Relaxed crystal structures

Ba27O26Te (Fm-3m), relaxed in PBE0:
{"group": "Fm-3m", "cell": {"a": 16.798}, "sites": [["Te", "4a", 0, 0, 0], ["Ba", "24e", 0.1862, 0, 0], ["Ba", "32f", 0.1661, 0.1661, 0.1661], ["Ba", "4b", 0.5, 0.5, 0.5], ["Ba", "48i", 0.5, 0.1676, 0.1676], ["O", "48h", 0, 0.1703, 0.1703], ["O", "24e", 0.337, 0, 0], ["O", "32f", 0.3335, 0.3335, 0.3335]]}

BaTe (Fm-3m), relaxed in PBE0:
{"group": "Fm-3m", "cell": {"a": 7.046}, "sites": [["Ba", "4a", 0, 0, 0], ["Te", "4b", 0.5, 0.5, 0.5]]}

NaBa31O31Br (I4mm), relaxed in PBE0:
{"group": "I4mm", "cell": {"a": 15.744, "c": 11.049}, "sites": [["Br", "2a", 0, 0, 0.0466], ["Na", "2a", 0, 0, 0.293], ["O", "2a", 0, 0, 0.5038], ["Ba", "2a", 0, 0, 0.7368], ["Ba", "8c", 0.1373, 0.1373, -0.0015], ["O", "8c", 0.133, 0.133, 0.2561], ["Ba", "8c", 0.1252, 0.1252, 0.4953], ["O", "8c", 0.1232, 0.1232, 0.7575], ["O", "8d", 0.2497, 0, -0.0002], ["Ba", "8d", 0.2431, 0, 0.246], ["O", "8d", 0.2504, 0, 0.5002], ["Ba", "8d", 0.249, 0, 0.7512], ["O", "8c", 0.2523, 0.2523, 0.0022], ["Ba", "8c", 0.2507, 0.2507, 0.2489], ["Ba", "16e", 0.3785, 0.1252, -0.0012], ["O", "16e", 0.376, 0.1257, 0.2502], ["O", "4b", 0, 0.5, -0.0002], ["Ba", "4b", 0, 0.5, 0.249]]}

Ba31O30(OH)Br (I4mm), relaxed in PBE0:
{"group": "I4mm", "cell": {"a": 15.786, "c": 10.994}, "sites": [["Br", "2a", 0, 0, 0.101], ["H", "2a", 0, 0, 0.4074], ["O", "2a", 0, 0, 0.4951], ["Ba", "2a", 0, 0, 0.7408], ["Ba", "8c", 0.1346, 0.1346, 0.0031], ["O", "8c", 0.142, 0.142, 0.2583], ["Ba", "8c", 0.13, 0.13, 0.4913], ["O", "8c", 0.1193, 0.1193, 0.7597], ["O", "8d", 0.2495, 0, 0.0008], ["Ba", "8d", 0.2412, 0, 0.2473], ["O", "8d", 0.2482, 0, 0.4994], ["Ba", "8d", 0.2486, 0, 0.7507], ["O", "8c", 0.2509, 0.2509, 0.0021], ["Ba", "8c", 0.2539, 0.2539, 0.2489], ["Ba", "16e", 0.3778, 0.124, -0.0011], ["O", "16e", 0.3775, 0.1259, 0.25], ["O", "4b", 0, 0.5, -0.0004], ["Ba", "4b", 0, 0.5, 0.2491]]}

Ba31O30(OH)Br (I4mm), relaxed in r2SCAN:
{"group": "I4mm", "cell": {"a": 15.805, "c": 11.028}, "sites": [["Br", "2a", 0, 0, 0.1087], ["H", "2a", 0, 0, 0.4058], ["O", "2a", 0, 0, 0.4936], ["Ba", "2a", 0, 0, 0.7388], ["Ba", "8c", 0.1341, 0.1341, 0.0032], ["O", "8c", 0.1422, 0.1422, 0.259], ["Ba", "8c", 0.1298, 0.1298, 0.4915], ["O", "8c", 0.1191, 0.1191, 0.7602], ["O", "8d", 0.2493, 0, 0.0005], ["Ba", "8d", 0.2409, 0, 0.2474], ["O", "8d", 0.2482, 0, 0.4999], ["Ba", "8d", 0.2487, 0, 0.7506], ["O", "8c", 0.2507, 0.2507, 0.0022], ["Ba", "8c", 0.2543, 0.2543, 0.2488], ["Ba", "16e", 0.3776, 0.124, -0.0012], ["O", "16e", 0.3772, 0.1257, 0.25], ["O", "4b", 0, 0.5, -0.0004], ["Ba", "4b", 0, 0.5, 0.249]]}

Ba31O30(OH)Cl (I4mm), relaxed in r2SCAN:
{"group": "I4mm", "cell": {"a": 15.817, "c": 11.01}, "sites": [["Cl", "2a", 0, 0, 0.0445], ["H", "2a", 0, 0, 0.4055], ["O", "2a", 0, 0, 0.4934], ["Ba", "2a", 0, 0, 0.7416], ["Ba", "8c", 0.1347, 0.1347, 0.0051], ["O", "8c", 0.1404, 0.1404, 0.253], ["Ba", "8c", 0.1293, 0.1293, 0.4914], ["O", "8c", 0.1203, 0.1203, 0.7541], ["O", "8d", 0.2495, 0, 0.0002], ["Ba", "8d", 0.2424, 0, 0.2477], ["O", "8d", 0.2485, 0, 0.4991], ["Ba", "8d", 0.2481, 0, 0.7506], ["O", "8c", 0.2519, 0.2519, 0.0012], ["Ba", "8c", 0.254, 0.254, 0.2494], ["Ba", "16e", 0.3777, 0.1241, -0.0007], ["O", "16e", 0.3769, 0.1255, 0.2497], ["O", "4b", 0, 0.5, -0.0004], ["Ba", "4b", 0, 0.5, 0.2493]]}

Ba31O30(OH)Br (Cm), relaxed in PBE0:
{"group": "Cm", "cell": {"a": 13.537, "b": 15.781, "c": 13.078, "beta": 101.08}, "sites": [["Br", "2a", 0.0643, 0, 0.0471], ["H", "2a", 0.3037, 0, 0.2003], ["O", "2a", 0.369, 0, 0.2456], ["Ba", "2a", 0.5627, 0, 0.3776], ["O", "2a", 0.7443, 0, 0.4961], ["Ba", "2a", 0.9387, 0, 0.6201], ["O", "2a", 0.1259, 0, 0.7498], ["Ba", "2a", 0.3076, 0, 0.8845], ["O", "2a", 0.4996, 0, 0.0001], ["Ba", "2a", 0.686, 0, 0.1261], ["O", "2a", 0.8733, 0, 0.2478], ["Ba", "2a", 0.064, 0, 0.3577], ["O", "2a", 0.2495, 0, 0.4991], ["Ba", "2a", 0.437, 0, 0.6287], ["O", "2a", 0.6326, 0, 0.7553], ["Ba", "2a", 0.8089, 0, 0.8702], ["Ba", "4b", 0.0704, 0.1332, 0.8613], ["O", "4b", 0.2644, 0.1407, 0.987], ["Ba", "4b", 0.4414, 0.1278, 0.1185], ["O", "4b", 0.6216, 0.12, 0.2532], ["Ba", "4b", 0.8085, 0.1252, 0.375], ["O", "4b", -0.0021, 0.1272, 0.5019], ["Ba", "4b", 0.1875, 0.1231, 0.6203], ["O", "4b", 0.3774, 0.1258, 0.7485], ["Ba", "4b", 0.5639, 0.1241, 0.8771], ["O", "4b", 0.755, 0.119, -0.0031], ["Ba", "4b", 0.9218, 0.1358, 0.1331], ["O", "4b", 0.1215, 0.1401, 0.2712], ["Ba", "4b", 0.306, 0.1281, 0.3782], ["O", "4b", 0.4992, 0.1214, 0.5055], ["Ba", "4b", 0.6876, 0.1251, 0.625], ["O", "4b", 0.8822, 0.1208, 0.7492], ["O", "4b", 0.0032, 0.2486, 0.001], ["Ba", "4b", 0.1823, 0.2259, 0.1236], ["O", "4b", 0.37, 0.2463, 0.2497], ["Ba", "4b", 0.0589, 0.254, 0.3783], ["O", "4b", 0.7511, 0.2492, 0.5019], ["Ba", "4b", 0.9371, 0.2514, 0.6227], ["O", "4b", 0.1256, 0.2521, 0.7479], ["Ba", "4b", 0.3176, 0.2533, 0.8707]]}

Ba31O30(OH)Br (C2), relaxed in r2SCAN:
{"group": "C2", "cell": {"a": 15.853, "b": 21.997, "c": 8.814, "beta": 116.48}, "sites": [["Br", "2a", 0, 0.0526, 0], ["H", "2a", 0, 0.2014, 0], ["O", "2a", 0, 0.2454, 0], ["Ba", "2a", 0, 0.3751, 0], ["O", "2a", 0, 0.4959, 0], ["Ba", "2a", 0, 0.626, 0], ["O", "2a", 0, 0.7546, 0], ["Ba", "2a", 0, 0.8706, 0], ["Ba", "4c", 0.9276, 0.0017, 0.2652], ["O", "4c", 0.8743, -0.0009, 0.5063], ["Ba", "4c", 0.7963, 0.0008, 0.7311], ["O", "4c", 0.7511, -0.0013, 0.0016], ["Ba", "4c", 0.6853, 0.0026, 0.2463], ["O", "4c", 0.6219, -0.0011, 0.4965], ["Ba", "4c", 0.5619, 0.0007, 0.7518], ["O", "4c", 0.9238, 0.127, 0.2872], ["Ba", "4c", 0.8858, 0.1239, 0.5419], ["O", "4c", 0.7841, 0.1294, 0.7241], ["Ba", "4c", 0.7584, 0.1242, 0.003], ["O", "4c", 0.6795, 0.1251, 0.2466], ["Ba", "4c", 0.6186, 0.126, 0.4928], ["O", "4c", 0.5664, 0.1256, 0.7622], ["Ba", "4c", 0.9327, 0.2455, 0.2582], ["O", "4c", 0.8754, 0.2513, 0.5049], ["Ba", "4c", 0.8054, 0.2478, 0.7439], ["O", "4c", 0.7509, 0.2511, 0.003], ["Ba", "4c", 0.6904, 0.2457, 0.2529], ["O", "4c", 0.6232, 0.2522, 0.4982], ["Ba", "4c", 0.5647, 0.2492, 0.7522], ["O", "4c", 0.9382, 0.8779, 0.2469], ["Ba", "4c", 0.8754, 0.8747, 0.5069], ["O", "4c", 0.8147, 0.8779, 0.7527], ["Ba", "4c", 0.7493, 0.8747, -0.0013], ["O", "4c", 0.686, 0.8754, 0.249], ["Ba", "4c", 0.6221, 0.8733, 0.4931], ["O", "4c", 0.5619, 0.8744, 0.751]]}

Ba31O30(OH)Br (P1), relaxed in r2SCAN:
{"group": "P1", "cell": {"a": 8.8, "b": 10.466, "c": 15.098, "alpha": 82.78, "beta": 86.73, "gamma": 89.81}, "sites": [["Br", "1a", 0.9922, 0.0452, 0.0669], ["H", "1a", 0.9755, 0.1745, 0.2511], ["O", "1a", 0.9698, 0.2131, 0.3062], ["Ba", "1a", 0.0173, 0.8931, 0.8369], ["Ba", "1a", 0.3205, 0.9118, 0.0372], ["Ba", "1a", 0.6793, 0.0904, 0.9648], ["Ba", "1a", 0.1159, 0.2567, 0.9], ["Ba", "1a", 0.8819, 0.7427, 0.1014], ["O", "1a", 0.3279, 0.0138, 0.1973], ["O", "1a", 0.6384, 0.2053, 0.1206], ["O", "1a", 0.0959, 0.3878, 0.0524], ["O", "1a", 0.8704, 0.8342, 0.2687], ["Ba", "1a", 0.3539, 0.2477, 0.0999], ["Ba", "1a", 0.6131, 0.964, 0.2116], ["Ba", "1a", 0.1729, 0.8089, 0.2743], ["Ba", "1a", 0.7947, 0.4019, 0.0373], ["Ba", "1a", 0.2783, 0.1297, 0.3429], ["Ba", "1a", 0.6587, 0.2945, 0.2769], ["Ba", "1a", 0.0815, 0.4586, 0.2149], ["Ba", "1a", 0.8579, 0.9697, 0.4063], ["O", "1a", 0.6017, 0.8445, 0.0616], ["O", "1a", 0.1887, 0.6905, 0.125], ["Ba", "1a", 0.4821, 0.601, 0.1572], ["O", "1a", 0.7784, 0.524, 0.1889], ["O", "1a", 0.3689, 0.372, 0.2512], ["O", "1a", 0.5674, 0.0622, 0.3753], ["O", "1a", 0.1573, 0.9074, 0.4381], ["Ba", "1a", 0.4535, 0.8234, 0.4634], ["O", "1a", 0.7504, 0.7514, 0.5033], ["Ba", "1a", 0.0476, 0.6693, 0.5282], ["O", "1a", 0.3426, 0.5965, 0.5632], ["Ba", "1a", 0.6395, 0.5132, 0.594], ["O", "1a", 0.9388, 0.4394, 0.6207], ["Ba", "1a", 0.2372, 0.3605, 0.6532], ["O", "1a", 0.5315, 0.2875, 0.6874], ["Ba", "1a", 0.8275, 0.2042, 0.7187], ["O", "1a", 0.1243, 0.1337, 0.7519], ["Ba", "1a", 0.4172, 0.0499, 0.7797], ["O", "1a", 0.7226, 0.9799, 0.8136], ["O", "1a", 0.3115, 0.8312, 0.874], ["Ba", "1a", 0.6187, 0.7362, 0.9056], ["O", "1a", 0.9115, 0.6787, 0.9317], ["Ba", "1a", 0.2067, 0.5903, 0.9654], ["O", "1a", 0.5088, 0.5189, -0.0065], ["O", "1a", 0.4624, 0.6991, 0.3177], ["Ba", "1a", 0.7606, 0.6274, 0.3486], ["O", "1a", 0.0596, 0.5435, 0.3823], ["Ba", "1a", 0.3533, 0.4809, 0.406], ["O", "1a", 0.6551, 0.389, 0.4416], ["Ba", "1a", 0.9519, 0.3234, 0.4709], ["O", "1a", 0.2468, 0.2393, 0.5015], ["Ba", "1a", 0.5493, 0.1685, 0.5309], ["O", "1a", 0.8448, 0.086, 0.5636], ["Ba", "1a", 0.1415, 0.015, 0.5912], ["O", "1a", 0.436, 0.9315, 0.6264], ["Ba", "1a", 0.7312, 0.8603, 0.6553], ["O", "1a", 0.0301, 0.781, 0.6942], ["Ba", "1a", 0.3311, 0.7053, 0.7166], ["O", "1a", 0.6263, 0.6224, 0.7499], ["Ba", "1a", 0.9211, 0.5506, 0.781], ["O", "1a", 0.2183, 0.4702, 0.8096], ["Ba", "1a", 0.517, 0.3983, 0.8458], ["O", "1a", 0.8119, 0.3111, 0.8746], ["O", "1a", 0.3991, 0.157, 0.9376]]}

Ba31O30(OH)Br (P1), relaxed in PBE0:
{"group": "P1", "cell": {"a": 8.784, "b": 10.452, "c": 15.066, "alpha": 82.85, "beta": 86.76, "gamma": 89.77}, "sites": [["Br", "1a", 0.9929, 0.0425, 0.0622], ["H", "1a", 0.9753, 0.1744, 0.2513], ["O", "1a", 0.9696, 0.2129, 0.3063], ["Ba", "1a", 0.0175, 0.8925, 0.8364], ["Ba", "1a", 0.3212, 0.911, 0.037], ["Ba", "1a", 0.6787, 0.0911, 0.9641], ["Ba", "1a", 0.1168, 0.2578, 0.8996], ["Ba", "1a", 0.8813, 0.7426, 0.1015], ["O", "1a", 0.3269, 0.0141, 0.1971], ["O", "1a", 0.6396, 0.205, 0.1209], ["O", "1a", 0.0966, 0.3872, 0.0525], ["O", "1a", 0.8699, 0.8349, 0.2684], ["Ba", "1a", 0.3551, 0.2473, 0.0999], ["Ba", "1a", 0.6121, 0.9646, 0.2113], ["Ba", "1a", 0.1728, 0.8095, 0.2739], ["Ba", "1a", 0.795, 0.401, 0.0377], ["Ba", "1a", 0.2786, 0.1295, 0.3432], ["Ba", "1a", 0.6583, 0.2949, 0.2773], ["Ba", "1a", 0.0817, 0.4583, 0.2149], ["Ba", "1a", 0.8573, 0.9693, 0.4065], ["O", "1a", 0.6015, 0.8444, 0.0617], ["O", "1a", 0.1891, 0.6903, 0.1253], ["Ba", "1a", 0.482, 0.6006, 0.1573], ["O", "1a", 0.7786, 0.524, 0.1886], ["O", "1a", 0.3688, 0.3719, 0.2511], ["O", "1a", 0.5674, 0.0623, 0.3752], ["O", "1a", 0.1575, 0.9074, 0.4378], ["Ba", "1a", 0.453, 0.8228, 0.4635], ["O", "1a", 0.7504, 0.7513, 0.5032], ["Ba", "1a", 0.0474, 0.6691, 0.5284], ["O", "1a", 0.3426, 0.5963, 0.5632], ["Ba", "1a", 0.6393, 0.5131, 0.5941], ["O", "1a", 0.9388, 0.4397, 0.6212], ["Ba", "1a", 0.2376, 0.3604, 0.6533], ["O", "1a", 0.5316, 0.2877, 0.6872], ["Ba", "1a", 0.8275, 0.2039, 0.7191], ["O", "1a", 0.1248, 0.1338, 0.7517], ["Ba", "1a", 0.4165, 0.0497, 0.7798], ["O", "1a", 0.7228, 0.9804, 0.8134], ["O", "1a", 0.3115, 0.8311, 0.8739], ["Ba", "1a", 0.6195, 0.736, 0.9059], ["O", "1a", 0.9121, 0.6796, 0.9315], ["Ba", "1a", 0.2061, 0.59, 0.9659], ["O", "1a", 0.5096, 0.5198, 0.9932], ["O", "1a", 0.4617, 0.6982, 0.3183], ["Ba", "1a", 0.761, 0.6281, 0.3483], ["O", "1a", 0.0589, 0.5427, 0.3827], ["Ba", "1a", 0.3527, 0.4812, 0.4059], ["O", "1a", 0.6554, 0.3895, 0.4417], ["Ba", "1a", 0.9517, 0.3242, 0.4716], ["O", "1a", 0.2467, 0.2391, 0.5018], ["Ba", "1a", 0.5497, 0.169, 0.5308], ["O", "1a", 0.8446, 0.0862, 0.5639], ["Ba", "1a", 0.1415, 0.0156, 0.5908], ["O", "1a", 0.4361, 0.9317, 0.6266], ["Ba", "1a", 0.7309, 0.8608, 0.655], ["O", "1a", 0.0301, 0.7808, 0.6937], ["Ba", "1a", 0.3312, 0.7057, 0.7165], ["O", "1a", 0.6266, 0.6229, 0.7498], ["Ba", "1a", 0.9215, 0.5512, 0.7805], ["O", "1a", 0.2186, 0.4708, 0.8096], ["Ba", "1a", 0.5176, 0.3997, 0.8455], ["O", "1a", 0.8116, 0.3116, 0.8748], ["O", "1a", 0.3996, 0.1577, 0.9374]]}
